Relaxed structures from a DFT study of interstitial H in amorphous In-Ga-Zn oxide (In:Ga:Zn = 5:1:6)

They can include metastable forms and reference structures, such as a clean host or a free molecule. Learned potentials proposed many of the starting structures, and made any amorphous part.

A periodic cell (Ga6In30O90Zn36), relaxed in r2SCAN:
162
Lattice="12.7649 0 0 0 12.7649 0 0 0 12.7649" pbc="T T T"
O 3.417 0.931 0.041
Zn 3.01 6.625 0.195
O 2.925 4.436 0.27
Zn 7.321 8.489 0.346
Ga 1.881 12.703 0.337
O 7.332 10.489 0.418
O 8.548 6.974 0.541
Zn 10.296 7.839 0.486
O 9.37 12.611 0.525
Zn 5.871 4.915 0.587
O 5.036 6.697 0.627
O 5.572 3.002 0.677
Zn 9.039 2.468 0.801
Zn 3.627 2.728 0.773
O 12.753 4.856 0.931
O 9.58 4.413 0.997
O 11.037 2.108 1.157
Ga 11.31 3.914 1.544
O 10.084 9.543 1.597
O 4.108 9.779 1.631
O 5.415 0.031 1.812
O 2.091 6.649 1.849
O 0.566 9.278 1.817
Zn 1.835 4.572 1.917
In 0.105 7.097 1.893
O 11.786 12.35 2.007
Zn 6.227 1.934 2.112
O 2.088 12.142 2.068
O 8.099 1.611 2.206
In 5.949 10.648 2.171
O 10.853 6.708 2.324
Ga 5.72 7.1 2.324
O 6.764 8.602 2.287
O 6.758 5.491 2.362
In 8.849 5.891 2.4
Zn 8.74 12.541 2.447
O 3.025 2.463 2.664
In 11.836 10.479 2.797
In 2.517 10.183 2.942
In 3.615 0.42 2.975
Zn 8.684 9.229 3.043
In 11.578 1.275 3.184
O 11.642 3.447 3.321
O 7.756 11.026 3.339
Zn 2.8 6.708 3.676
O 4.755 6.854 3.81
O 6.326 2.72 3.932
O 8.861 4.207 3.923
O 2.039 4.881 3.889
O 4.169 11.243 3.941
O 8.758 7.431 4.014
O 9.687 0.693 4.142
Zn 8.369 2.234 4.094
Zn 6.799 4.618 4.116
O 0.252 7.258 4.132
O 0.762 10.581 4.19
In 10.893 7.481 4.331
O 10.74 9.637 4.319
O 2.765 8.589 4.409
O 0.348 1.079 4.58
In 2.797 3.033 4.733
Ga 10.518 4.01 4.684
O 3.791 1.095 4.947
Zn 0.931 8.81 5.074
Zn 0.563 5.329 5.209
O 11.287 5.542 5.232
Zn 7.398 11.053 5.279
In 4.637 8.265 5.376
Zn 0.597 12.107 5.367
In 5.732 1.764 5.7
O 6.903 5.644 5.746
O 10.681 2.691 5.938
O 6.658 8.916 5.878
In 4.158 11.909 5.946
O 6.21 12.459 5.927
Zn 9.88 0.024 5.953
O 1.231 3.486 6.039
Zn 12.602 2.11 6.093
In 8.202 7.389 6.165
O 4.395 3.348 6.295
O 7.63 2.517 6.398
O 3.889 6.61 6.435
O 10.316 7.964 6.386
O 8.951 11.032 6.408
O 11.667 12.011 6.414
Zn 5.141 5.159 6.469
In 10.917 9.989 6.457
O 2.086 11.92 6.667
O 0.385 9.157 6.925
O 4.223 9.856 6.869
Zn 7.761 4.408 7.117
Zn 11.052 6.24 7.092
O 0.253 5.738 7.256
O 9.144 5.764 7.436
In 2.243 9.964 7.71
O 4.2 0.601 7.77
Zn 10.617 3.015 7.813
O 9.567 0.338 8.032
Zn 0.419 7.483 8.038
In 6.109 9.318 7.958
O 12.365 2.425 8.116
In 1.115 3.942 8.125
O 6.036 4.437 8.228
Ga 2.348 0.18 8.306
In 8.076 1.735 8.288
O 8.183 8.999 8.416
Zn 11.526 12.4 8.387
In 4.319 2.828 8.499
In 3.744 6.636 8.505
O 5.695 7.422 8.605
O 10.778 10.507 8.61
In 8.675 11.095 8.611
O 2.986 4.665 8.671
O 2.216 8.044 8.686
O 2.202 1.956 8.845
O 9.194 3.386 8.942
O 6.448 11.085 9.01
Zn 5.482 12.667 8.991
O 11.493 7.13 9.135
O 6.287 1.682 9.218
O 2.784 11.313 9.208
O 0.468 12.624 9.23
Zn 9.888 5.795 9.339
In 6.393 5.71 9.829
In 11.188 9.02 9.978
In 0.352 1.769 10.23
O 8.318 6.376 10.247
Zn 8.171 8.285 10.205
O 0.757 3.863 10.402
Zn 1.236 11.253 10.387
O 4.397 6.1 10.534
O 0.432 9.39 10.469
O 4.375 3.08 10.587
Zn 1.822 8.018 10.603
Zn 10.043 2.987 10.745
O 8.487 11.466 10.729
O 11.127 1.428 10.83
In 2.858 4.49 10.89
O 10.573 4.896 11.024
Zn 6.597 10.71 11.209
In 6.297 2.676 11.342
O 1.632 6.247 11.321
O 6.567 8.654 11.285
O 9.699 8.81 11.393
Zn 4.967 7.695 11.53
In 12.509 5.469 11.601
Zn 8.28 0.38 11.707
O 8.468 2.33 11.702
O 6.886 4.702 11.67
O 6.365 0.651 11.768
O 4.811 11.223 11.77
O 3.183 8.352 11.901
Zn 8.759 5.434 12.025
O 11.473 11.041 12.043
O 0.646 0.921 12.23
O 1.78 11.028 12.256
O 12.143 7.558 12.619
In 0.14 9.655 12.593
Zn 3.537 10.084 12.58
In 9.426 10.62 12.572
Ga 4.991 -0.001 12.706
In 11.422 0.357 12.705

A periodic cell (Ga6HIn30O90Zn36, charge +1), relaxed in r2SCAN:
163
Lattice="12.7649 0 0 0 12.7649 0 0 0 12.7649" pbc="T T T"
Zn 3.189 6.702 0.126
O 2.975 4.398 0.249
Zn 7.165 8.386 0.314
O 7.303 10.441 0.413
Ga 1.878 12.739 0.362
O 8.532 6.971 0.538
Zn 10.284 7.837 0.505
O 9.31 12.591 0.516
O 5.615 2.96 0.601
Zn 5.855 4.897 0.582
O 5.103 6.681 0.658
Zn 3.656 2.696 0.765
Zn 9.004 2.433 0.921
O 12.761 4.85 0.926
O 9.591 4.368 0.995
O 11.019 2.066 1.154
Ga 11.33 3.877 1.525
O 10.078 9.548 1.62
O 5.438 0.05 1.724
O 2.13 6.683 1.74
O 4.071 9.818 1.652
Zn 1.87 4.628 1.835
In 0.125 7.088 1.879
O 0.556 9.271 1.851
O 11.785 12.306 1.995
Zn 6.214 2.012 2.136
In 5.934 10.656 2.124
O 2.111 12.209 2.099
O 8.063 1.592 2.322
O 10.85 6.687 2.291
O 6.711 8.594 2.272
O 6.783 5.472 2.401
In 8.858 5.858 2.367
Ga 5.721 7.052 2.361
Zn 8.723 12.523 2.454
O 3.165 2.433 2.676
In 11.824 10.456 2.837
Zn 8.583 9.215 2.913
In 3.686 0.411 3.017
In 2.508 10.243 2.966
In 11.591 1.232 3.187
O 11.682 3.404 3.29
O 7.719 11.021 3.311
Zn 2.814 6.717 3.578
O 2.066 4.88 3.814
O 6.282 2.843 3.916
O 8.888 4.21 3.908
O 4.759 6.841 3.858
O 8.742 7.507 3.949
O 4.193 11.281 4.008
O 9.705 0.608 4.124
O 0.26 7.2 4.103
Zn 8.391 2.223 4.189
Zn 6.889 4.688 4.191
O 0.782 10.599 4.197
In 10.873 7.405 4.303
O 2.714 8.577 4.355
O 10.909 9.51 4.404
O 0.327 1.064 4.612
Ga 10.549 3.954 4.64
In 2.809 3.059 4.705
O 3.792 1.126 5.013
Zn 0.874 8.796 5.023
Zn 0.586 5.32 5.152
O 11.303 5.498 5.176
Zn 7.34 11.09 5.243
In 4.545 8.348 5.329
Zn 0.608 12.104 5.393
In 5.73 1.853 5.643
O 7.096 5.798 5.824
O 6.503 9.103 5.807
O 10.649 2.641 5.895
Zn 9.898 12.568 5.858
O 1.227 3.494 6
In 8.099 7.734 6.017
In 4.185 11.982 6.044
O 6.274 12.579 5.955
Zn 12.567 2.111 6.114
O 7.685 2.629 6.272
O 4.439 3.409 6.33
O 8.939 10.806 6.304
O 10.184 7.79 6.433
O 11.672 11.882 6.403
Zn 5.251 5.218 6.49
O 4.035 6.679 6.492
In 10.949 9.84 6.501
O 2.074 11.944 6.708
O 0.327 9.109 6.897
O 4.118 9.908 6.853
Zn 11.074 6.124 7.032
Zn 7.854 4.509 7.147
O 0.261 5.741 7.236
Zn 10.604 3.291 7.729
In 2.157 9.973 7.726
O 9.657 4.991 7.771
O 9.492 0.11 7.899
O 4.219 0.523 7.944
In 5.943 9.429 7.942
In 7.998 1.506 7.977
O 12.3 2.498 8.118
In 1.093 3.931 8.105
Zn 0.364 7.467 8.062
O 6.169 4.614 8.198
O 8.015 8.881 8.259
Zn 11.516 12.274 8.332
Ga 2.343 0.157 8.361
In 4.274 2.768 8.467
In 3.645 6.598 8.505
In 8.62 10.98 8.543
O 10.719 10.398 8.609
O 2.968 4.623 8.651
O 2.15 8.039 8.673
O 2.153 1.942 8.839
O 5.377 7.736 8.945
O 6.456 11.166 8.948
O 6.332 1.846 9.064
O 9.445 2.538 9.146
O 11.564 7.173 9.277
O 2.699 11.277 9.255
O 0.381 12.623 9.252
Zn 5.523 0.031 9.365
H 9.976 1.748 9.412
Zn 10.065 5.912 9.48
In 6.35 5.741 9.902
O 8.328 6.364 10.138
Zn 8.168 8.28 10.117
In 11.212 9.075 10.114
In 0.284 1.779 10.214
O 0.738 3.862 10.423
O 4.401 3.074 10.531
O 0.449 9.429 10.519
Zn 1.187 11.306 10.456
O 4.36 6.046 10.555
Zn 1.77 8.021 10.605
O 8.479 11.423 10.704
O 11.07 1.428 10.888
In 2.85 4.452 10.891
Zn 4.871 7.977 10.945
Zn 10.048 3.043 11.089
O 10.573 4.905 11.129
O 6.611 8.649 11.243
Zn 6.615 10.676 11.213
In 6.33 2.694 11.267
O 1.667 6.253 11.32
O 6.231 0.582 11.411
O 9.632 8.775 11.386
In 12.549 5.496 11.622
Zn 8.24 0.345 11.655
O 6.922 4.707 11.668
O 8.407 2.275 11.829
O 3.233 8.403 11.791
O 4.82 11.185 11.764
Zn 8.739 5.484 12.017
O 11.421 10.98 12.011
O 0.609 0.881 12.212
O 1.768 11.046 12.315
Ga 4.983 0.01 12.632
O 12.132 7.576 12.617
In 0.144 9.676 12.645
Zn 3.513 10.093 12.603
In 9.371 10.583 12.582
In 11.391 0.302 12.715
O 3.408 0.938 12.723

A periodic cell (Ga6HIn30O90Zn36, charge +1), relaxed in HSE06:
163
Lattice="12.7649 0 0 0 12.7649 0 0 0 12.7649" pbc="T T T"
Zn 3.179 6.69 0.128
O 2.955 4.385 0.241
Zn 7.193 8.379 0.303
O 7.351 10.434 0.406
Ga 1.878 12.725 0.351
O 8.558 6.968 0.531
Zn 10.303 7.842 0.494
O 9.317 12.596 0.501
O 5.607 2.955 0.604
Zn 5.859 4.891 0.586
O 5.083 6.659 0.679
Zn 3.648 2.69 0.77
Zn 9.009 2.424 0.907
O 12.76 4.82 0.944
O 9.599 4.363 0.996
O 11.019 2.062 1.174
Ga 11.325 3.865 1.545
O 10.089 9.553 1.598
O 5.416 0.049 1.736
O 2.112 6.672 1.741
O 4.075 9.851 1.681
Zn 1.868 4.626 1.848
O 0.53 9.271 1.833
In 0.125 7.106 1.881
O 11.736 12.311 2.028
Zn 6.207 1.995 2.138
In 5.957 10.659 2.053
O 2.116 12.215 2.088
O 6.706 8.596 2.239
O 8.057 1.59 2.303
In 8.872 5.858 2.349
O 10.862 6.675 2.292
O 6.799 5.485 2.398
Ga 5.724 7.055 2.36
Zn 8.73 12.527 2.444
O 3.174 2.438 2.689
In 11.833 10.457 2.827
Zn 8.576 9.225 2.861
In 3.665 0.418 3.033
In 2.526 10.27 2.997
In 11.573 1.231 3.212
O 11.674 3.396 3.304
O 7.697 11.023 3.29
Zn 2.819 6.731 3.568
O 2.088 4.884 3.832
O 6.3 2.825 3.928
O 8.905 4.213 3.897
O 4.762 6.873 3.856
O 8.75 7.511 3.897
O 4.12 11.325 4.048
O 9.688 0.624 4.134
O 0.257 7.202 4.093
Zn 8.391 2.227 4.166
Zn 6.91 4.672 4.171
O 0.783 10.608 4.175
In 10.875 7.403 4.287
O 2.717 8.586 4.367
O 10.95 9.495 4.397
O 0.297 1.048 4.622
In 2.835 3.076 4.716
Ga 10.556 3.973 4.651
O 3.799 1.159 5.018
Zn 0.859 8.809 5.003
Zn 0.595 5.328 5.164
O 11.298 5.518 5.187
Zn 7.326 11.107 5.226
In 4.529 8.335 5.355
Zn 0.594 12.088 5.401
In 5.741 1.853 5.654
O 7.106 5.782 5.803
O 6.495 9.062 5.822
O 10.667 2.661 5.898
In 8.076 7.702 5.921
O 6.239 12.578 5.941
Zn 9.886 12.575 5.87
O 1.261 3.489 6.007
Zn 12.585 2.136 6.106
In 4.162 12.002 6.057
O 7.684 2.623 6.295
O 8.922 10.821 6.289
O 4.464 3.395 6.369
O 10.128 7.805 6.386
O 11.651 11.864 6.4
Zn 5.275 5.208 6.533
O 4.057 6.669 6.517
In 10.906 9.841 6.481
O 2.066 11.941 6.719
O 0.345 9.122 6.887
O 4.128 9.911 6.859
Zn 11.064 6.174 7.047
Zn 7.881 4.518 7.144
O 0.277 5.732 7.222
Zn 10.627 3.298 7.729
In 2.172 9.965 7.718
O 9.678 4.992 7.776
O 9.458 0.109 7.91
In 5.96 9.422 7.945
O 4.196 0.512 7.956
In 8.008 1.534 8.004
Zn 0.401 7.466 8.016
O 12.327 2.524 8.127
In 1.105 3.939 8.104
O 6.227 4.653 8.214
O 8.017 8.928 8.306
Zn 11.514 12.247 8.325
Ga 2.32 0.139 8.375
In 4.237 2.731 8.475
In 3.652 6.597 8.519
In 8.608 10.989 8.546
O 10.706 10.391 8.586
O 2.967 4.623 8.657
O 2.162 8.035 8.679
O 2.151 1.925 8.852
O 6.444 11.163 8.948
O 5.365 7.752 8.954
O 6.329 1.84 9.061
O 9.475 2.535 9.145
O 11.505 7.189 9.125
Zn 5.53 0.03 9.344
O 2.66 11.257 9.257
O 0.368 12.631 9.256
H 10.003 1.752 9.421
Zn 10.055 5.892 9.495
In 6.357 5.746 9.919
In 11.202 9.033 10.04
Zn 8.167 8.287 10.136
In 0.289 1.779 10.221
O 8.327 6.369 10.164
O 0.76 3.845 10.442
O 4.407 3.083 10.517
O 4.369 6.044 10.548
O 0.407 9.403 10.524
Zn 1.147 11.288 10.457
Zn 1.765 8.017 10.61
O 8.476 11.426 10.7
O 11.088 1.443 10.903
In 2.86 4.451 10.889
Zn 4.86 7.985 10.94
Zn 10.05 3.044 11.089
O 10.603 4.907 11.134
Zn 6.621 10.672 11.217
In 6.317 2.69 11.274
O 1.66 6.238 11.304
O 6.604 8.646 11.255
O 6.218 0.587 11.422
O 9.675 8.791 11.369
Zn 8.226 0.345 11.664
O 6.917 4.697 11.667
In 12.582 5.437 11.668
O 8.399 2.282 11.816
O 3.225 8.396 11.8
O 4.844 11.165 11.839
Zn 8.739 5.476 12.019
O 11.442 11.019 12.041
O 0.61 0.873 12.215
O 1.75 11.03 12.313
Ga 4.973 0.019 12.641
O 12.149 7.552 12.622
In 0.114 9.667 12.636
Zn 3.493 10.083 12.626
In 9.403 10.599 12.555
In 11.4 0.317 12.733
O 3.399 0.934 12.713

A periodic cell (Ga6HIn30O90Zn36, charge +1), relaxed in r2SCAN:
163
Lattice="12.7649 0 0 0 12.7649 0 0 0 12.7649" pbc="T T T"
In 11.364 0.374 0.067
Zn 3.202 6.67 0.125
O 2.978 4.396 0.256
Zn 7.158 8.37 0.308
O 7.305 10.416 0.399
Ga 1.869 12.729 0.369
O 8.54 6.973 0.517
Zn 10.292 7.825 0.477
O 9.296 12.571 0.534
O 5.616 2.959 0.624
Zn 5.886 4.896 0.597
O 5.117 6.678 0.654
Zn 3.662 2.694 0.768
Zn 9.017 2.485 0.897
O 0.007 4.845 0.933
O 9.603 4.403 1.003
O 10.999 2.103 1.261
Ga 11.328 3.918 1.579
O 10.111 9.549 1.578
O 4.09 9.743 1.634
O 5.458 0.034 1.702
O 2.146 6.665 1.744
In 0.143 7.098 1.848
O 0.57 9.298 1.814
Zn 1.871 4.609 1.857
Zn 6.252 1.993 2.135
In 5.934 10.638 2.13
O 2.12 12.185 2.097
O 11.76 12.348 2.067
O 8.103 1.614 2.308
O 10.869 6.691 2.276
O 6.723 8.58 2.282
O 6.791 5.465 2.41
In 8.862 5.884 2.367
Ga 5.721 7.044 2.363
Zn 8.727 12.537 2.462
O 3.138 2.441 2.675
In 11.851 10.476 2.824
Zn 8.615 9.214 2.887
In 2.513 10.212 2.917
In 3.702 0.421 2.962
In 11.569 1.288 3.252
O 11.699 3.464 3.347
O 7.745 11.008 3.291
Zn 2.797 6.711 3.593
O 6.325 2.794 3.932
O 8.908 4.235 3.92
O 2.066 4.865 3.85
O 4.756 6.801 3.857
O 8.77 7.504 3.937
O 4.245 11.242 3.889
O 0.289 7.246 4.053
O 9.69 0.64 4.161
Zn 8.405 2.241 4.197
Zn 6.913 4.65 4.189
O 0.812 10.613 4.197
In 10.909 7.433 4.28
O 2.746 8.587 4.351
O 10.902 9.552 4.373
O 0.312 1.09 4.653
In 2.827 3.032 4.724
Ga 10.556 4.024 4.695
O 3.83 1.09 4.973
Zn 0.897 8.806 5.003
Zn 0.621 5.276 5.184
O 11.377 5.551 5.184
Zn 7.377 11.046 5.218
In 4.58 8.318 5.311
Zn 0.632 12.126 5.376
In 5.767 1.796 5.67
O 7.099 5.765 5.83
O 6.539 9.052 5.806
O 10.627 2.697 5.937
In 4.226 11.905 5.89
O 6.249 12.493 5.887
Zn 9.881 12.623 5.889
In 8.141 7.664 6.019
O 1.26 3.412 6.054
Zn 12.518 2.113 6.167
O 7.662 2.588 6.335
O 4.487 3.426 6.258
O 8.952 10.868 6.317
Zn 5.253 5.244 6.378
O 10.22 7.86 6.386
O 11.701 11.931 6.436
O 4.008 6.674 6.481
In 10.946 9.883 6.469
O 2.17 11.976 6.652
O 4.148 9.904 6.816
O 0.365 9.12 6.883
Zn 11.183 6.245 7.043
Zn 7.865 4.475 7.207
O 0.377 5.714 7.221
O 9.655 5.204 7.561
In 2.19 9.968 7.65
Zn 10.547 3.389 7.777
O 9.496 0.146 7.943
O 4.343 0.749 7.93
In 5.964 9.408 7.931
Zn 0.467 7.446 8.024
In 8.169 1.666 8.146
In 1.091 3.851 8.145
Ga 2.596 0.221 8.246
O 12.206 2.506 8.166
O 6.087 4.637 8.2
O 8.022 8.887 8.266
Zn 11.377 12.307 8.316
In 4.575 2.966 8.451
In 3.656 6.545 8.496
In 8.592 10.991 8.54
O 2.992 4.536 8.643
O 10.676 10.357 8.574
O 2.211 8.06 8.676
O 5.375 7.718 8.928
O 6.426 11.172 8.929
O 1.86 1.689 8.96
O 6.423 1.888 9.147
O 9.13 3.19 9.071
O 11.571 7.095 9.134
O 2.671 11.349 9.15
Zn 5.621 0.096 9.362
Zn 10.013 5.763 9.407
O 12.597 12.299 9.797
In 6.375 5.75 9.929
In 11.218 8.958 9.984
O 8.34 6.369 10.13
Zn 8.191 8.28 10.123
In 0.211 1.754 10.31
O 0.76 3.829 10.425
O 4.407 3.039 10.537
O 4.359 6.018 10.537
O 0.433 9.382 10.505
Zn 1.357 11.178 10.454
H 11.992 11.995 10.522
Zn 1.751 7.966 10.602
O 8.46 11.422 10.696
Zn 9.928 2.962 10.813
In 2.856 4.412 10.897
Zn 4.864 7.969 10.917
O 11.04 1.45 10.999
O 10.576 4.882 11.091
O 6.61 8.632 11.227
Zn 6.6 10.662 11.216
In 6.343 2.687 11.308
O 1.653 6.208 11.307
O 9.691 8.79 11.349
O 6.225 0.557 11.415
In 12.536 5.434 11.616
Zn 8.24 0.336 11.675
O 6.939 4.711 11.686
O 4.79 11.16 11.746
O 8.388 2.257 11.84
O 3.225 8.369 11.77
Zn 8.791 5.452 12.01
O 11.438 11.091 12.006
O 0.593 0.926 12.313
O 1.776 11.023 12.326
O 12.143 7.576 12.6
In 0.083 9.686 12.612
Zn 3.52 10.042 12.61
In 9.385 10.586 12.551
Ga 4.973 12.747 12.619
O 3.408 0.923 12.748

A periodic cell (Ga6HIn30O90Zn36, charge +1), relaxed in HSE06:
163
Lattice="12.7649 0 0 0 12.7649 0 0 0 12.7649" pbc="T T T"
In 11.375 0.379 0.081
Zn 3.198 6.662 0.129
O 2.961 4.386 0.247
Zn 7.169 8.363 0.307
O 7.334 10.412 0.409
Ga 1.874 12.72 0.362
O 8.559 6.969 0.509
Zn 10.306 7.835 0.474
O 9.309 12.568 0.522
O 5.617 2.958 0.627
Zn 5.899 4.893 0.6
O 5.104 6.657 0.679
Zn 3.663 2.696 0.778
Zn 9.03 2.476 0.882
O 0.001 4.823 0.934
O 9.618 4.396 1
O 11.004 2.091 1.279
Ga 11.331 3.902 1.587
O 10.115 9.558 1.569
O 4.088 9.78 1.646
O 5.44 0.033 1.712
O 2.128 6.661 1.741
In 0.142 7.123 1.849
O 0.558 9.311 1.805
Zn 1.859 4.617 1.856
Zn 6.251 1.973 2.131
In 5.941 10.641 2.096
O 2.128 12.192 2.09
O 11.727 12.344 2.089
O 8.103 1.604 2.283
In 8.879 5.878 2.343
O 10.878 6.688 2.272
O 6.709 8.581 2.264
O 6.811 5.475 2.411
Ga 5.726 7.038 2.37
Zn 8.736 12.534 2.452
O 3.165 2.44 2.694
Zn 8.599 9.222 2.841
In 11.866 10.479 2.826
In 2.527 10.234 2.936
In 3.689 0.424 2.976
In 11.56 1.282 3.267
O 11.701 3.453 3.35
O 7.723 11.009 3.281
Zn 2.8 6.721 3.581
O 6.352 2.771 3.936
O 8.928 4.232 3.902
O 2.08 4.867 3.857
O 4.758 6.822 3.861
O 8.777 7.505 3.888
O 4.213 11.268 3.905
O 0.284 7.256 4.039
O 9.682 0.645 4.164
Zn 8.413 2.238 4.163
Zn 6.94 4.63 4.172
O 0.823 10.626 4.182
In 10.911 7.433 4.261
O 2.751 8.597 4.354
O 10.951 9.538 4.377
O 0.281 1.071 4.666
In 2.854 3.047 4.732
Ga 10.567 4.032 4.691
O 3.837 1.105 4.978
Zn 0.887 8.82 4.986
Zn 0.631 5.276 5.193
O 11.377 5.564 5.175
Zn 7.368 11.068 5.211
In 4.563 8.309 5.332
Zn 0.623 12.113 5.397
In 5.772 1.795 5.668
O 7.109 5.743 5.816
O 6.53 9.009 5.822
O 10.637 2.709 5.927
In 8.117 7.631 5.925
In 4.212 11.913 5.891
O 6.221 12.496 5.885
Zn 9.883 12.622 5.895
O 1.292 3.409 6.057
Zn 12.532 2.139 6.162
O 4.508 3.423 6.263
O 10.164 7.861 6.344
O 8.939 10.877 6.306
O 7.649 2.578 6.36
Zn 5.266 5.244 6.398
O 11.684 11.903 6.44
O 4.022 6.671 6.502
In 10.901 9.874 6.459
O 2.182 11.976 6.661
O 4.156 9.907 6.818
O 0.39 9.127 6.876
Zn 11.161 6.263 7.031
Zn 7.876 4.465 7.214
O 0.375 5.707 7.216
O 9.665 5.195 7.573
In 2.205 9.959 7.65
Zn 10.559 3.39 7.769
In 5.978 9.405 7.936
O 9.471 0.137 7.958
O 4.328 0.773 7.96
Zn 0.481 7.446 7.997
In 1.103 3.856 8.145
In 8.164 1.664 8.155
O 12.227 2.538 8.163
O 6.099 4.642 8.212
Ga 2.594 0.213 8.26
O 8.015 8.934 8.318
Zn 11.358 12.274 8.319
In 4.593 2.971 8.456
In 3.658 6.546 8.506
In 8.576 10.996 8.549
O 2.997 4.536 8.643
O 10.659 10.342 8.557
O 2.215 8.052 8.683
O 5.364 7.73 8.931
O 6.415 11.183 8.913
O 1.837 1.662 8.977
O 9.145 3.17 9.058
O 11.54 7.13 9.058
O 2.639 11.334 9.149
O 6.431 1.887 9.159
Zn 5.616 0.101 9.362
Zn 10.01 5.784 9.409
O 12.564 12.299 9.81
In 6.372 5.742 9.937
In 11.213 8.954 9.957
O 8.326 6.372 10.131
Zn 8.182 8.286 10.146
In 0.22 1.756 10.323
O 0.78 3.818 10.434
Zn 1.318 11.171 10.449
O 4.423 3.063 10.53
O 4.365 6.019 10.528
O 0.407 9.368 10.515
H 11.968 12.006 10.54
Zn 1.745 7.962 10.61
O 8.45 11.418 10.701
Zn 9.93 2.96 10.8
In 2.862 4.412 10.894
Zn 4.854 7.975 10.904
O 11.069 1.478 11.03
O 10.596 4.895 11.083
O 6.598 8.632 11.244
Zn 6.603 10.659 11.234
In 6.34 2.684 11.317
O 1.642 6.195 11.292
O 9.716 8.803 11.343
O 6.216 0.564 11.431
In 12.556 5.389 11.638
Zn 8.227 0.334 11.688
O 6.94 4.703 11.681
O 8.386 2.259 11.828
O 3.221 8.362 11.777
O 4.802 11.156 11.785
Zn 8.796 5.453 11.998
O 11.446 11.106 12.024
O 0.595 0.915 12.319
O 1.765 11.018 12.319
In 9.401 10.595 12.54
O 12.159 7.579 12.614
In 0.07 9.688 12.611
Zn 3.506 10.039 12.615
Ga 4.965 12.754 12.628
O 3.404 0.924 12.745

A periodic cell (Ga6HIn30O90Zn36, charge +1), relaxed in r2SCAN:
163
Lattice="12.7649 0 0 0 12.7649 0 0 0 12.7649" pbc="T T T"
O 3.425 0.928 0.003
Zn 3.214 6.699 0.14
O 3.022 4.416 0.278
Zn 7.133 8.374 0.336
Zn 10.252 7.82 0.399
O 7.308 10.432 0.433
Ga 1.897 12.717 0.365
O 8.526 6.977 0.543
O 9.343 12.591 0.508
O 5.636 2.937 0.625
Zn 5.851 4.883 0.605
O 11.129 2.386 0.741
O 5.135 6.695 0.662
Zn 8.99 2.519 0.797
Zn 3.68 2.697 0.798
O 0.027 4.893 0.921
O 9.477 4.422 0.994
Ga 11.24 4.185 1.602
O 10.103 9.487 1.609
O 2.144 6.704 1.747
O 4.078 9.792 1.662
O 5.467 0.041 1.753
Zn 1.885 4.639 1.841
O 0.548 9.286 1.843
In 0.127 7.085 1.856
Zn 6.294 1.974 2.13
O 2.102 12.2 2.109
O 11.674 12.418 2.076
In 5.936 10.643 2.155
O 8.185 1.644 2.267
O 10.906 6.346 2.338
O 6.721 8.581 2.308
In 8.778 5.888 2.393
Ga 5.701 7.051 2.384
O 6.727 5.449 2.459
Zn 8.738 12.543 2.453
O 3.148 2.435 2.694
In 11.818 10.479 2.811
Zn 8.61 9.218 2.933
In 3.692 0.413 3.014
In 2.509 10.236 2.97
O 11.482 3.282 3.208
O 7.749 11.022 3.31
In 11.57 1.194 3.438
Zn 2.788 6.74 3.592
O 2.068 4.879 3.826
O 6.333 2.765 3.928
O 8.874 4.229 3.95
O 4.728 6.846 3.868
O 8.777 7.48 3.943
O 4.193 11.264 3.987
O 0.262 7.257 4.056
O 9.647 0.601 4.201
Zn 8.383 2.229 4.207
O 0.754 10.62 4.181
Zn 6.894 4.637 4.251
In 10.898 7.374 4.272
O 2.713 8.598 4.389
O 10.869 9.511 4.353
O 0.384 1.081 4.727
In 2.841 3.049 4.732
Ga 10.532 3.967 4.672
O 3.811 1.106 5.01
Zn 0.868 8.82 5.03
O 11.404 5.466 5.139
Zn 0.649 5.307 5.176
Zn 7.355 11.05 5.247
In 4.558 8.328 5.349
Zn 0.603 12.075 5.441
In 5.758 1.798 5.681
O 6.549 9.033 5.814
O 10.687 2.639 5.904
O 7.126 5.723 5.897
O 6.251 12.5 5.94
O 1.267 3.487 6.039
In 4.182 11.952 6.024
Zn 9.839 12.607 5.957
In 8.137 7.629 6.054
Zn 12.595 2.133 6.224
O 7.679 2.543 6.312
O 4.459 3.388 6.322
O 10.237 7.81 6.384
O 8.931 10.834 6.351
O 11.646 11.9 6.411
Zn 5.28 5.191 6.516
O 4.057 6.655 6.505
In 10.935 9.86 6.466
O 2.083 11.91 6.712
O 0.342 9.131 6.903
O 4.149 9.888 6.862
Zn 11.194 6.177 6.995
O 0.366 5.783 7.205
Zn 7.889 4.413 7.324
O 9.711 5.168 7.615
Zn 10.515 3.31 7.749
In 2.19 9.966 7.741
O 4.204 0.515 7.907
In 5.986 9.39 7.932
O 9.513 0.133 7.992
In 8.033 1.538 8.116
In 1.105 3.957 8.133
Zn 0.404 7.493 8.07
O 12.25 2.583 8.171
O 6.111 4.567 8.249
Ga 2.349 0.154 8.349
O 8.054 8.855 8.271
Zn 11.48 12.285 8.364
In 4.292 2.773 8.478
In 3.672 6.582 8.516
O 10.725 10.381 8.6
In 8.628 10.968 8.573
O 2.986 4.616 8.672
O 2.19 8.043 8.688
O 2.132 1.934 8.819
O 9.02 3.108 8.953
O 5.408 7.711 8.957
O 6.457 11.117 8.982
O 6.271 1.778 9.094
O 11.607 7.113 9.273
O 2.707 11.289 9.267
O 0.366 12.617 9.25
Zn 5.494 12.738 9.308
Zn 10.05 5.828 9.429
In 6.356 5.71 9.937
Zn 8.166 8.244 10.127
In 11.219 9.012 10.054
In 0.285 1.776 10.198
O 8.338 6.334 10.153
O 0.775 3.846 10.44
O 0.443 9.417 10.506
Zn 1.186 11.306 10.456
O 4.372 3.046 10.558
O 4.362 6.045 10.581
Zn 1.777 8.004 10.609
Zn 9.89 2.932 10.656
O 8.491 11.399 10.723
In 2.86 4.456 10.918
Zn 4.882 7.975 10.944
O 11.115 1.501 10.964
O 10.567 4.835 11.085
Zn 6.609 10.671 11.219
In 6.308 2.666 11.264
O 1.644 6.246 11.332
O 6.621 8.647 11.255
O 9.656 8.77 11.363
O 6.251 0.555 11.461
In 12.526 5.459 11.577
Zn 8.239 0.326 11.66
O 8.392 2.253 11.742
O 6.912 4.684 11.698
O 3.238 8.389 11.794
O 4.817 11.173 11.788
Zn 8.759 5.428 12.014
O 11.429 10.96 12.079
O 0.61 0.83 12.216
O 1.776 11.025 12.312
H 11.342 2.525 12.559
O 12.106 7.566 12.633
In 0.161 9.638 12.624
Zn 3.519 10.072 12.616
In 9.363 10.561 12.587
In 11.407 0.235 12.723
Ga 4.998 12.759 12.659
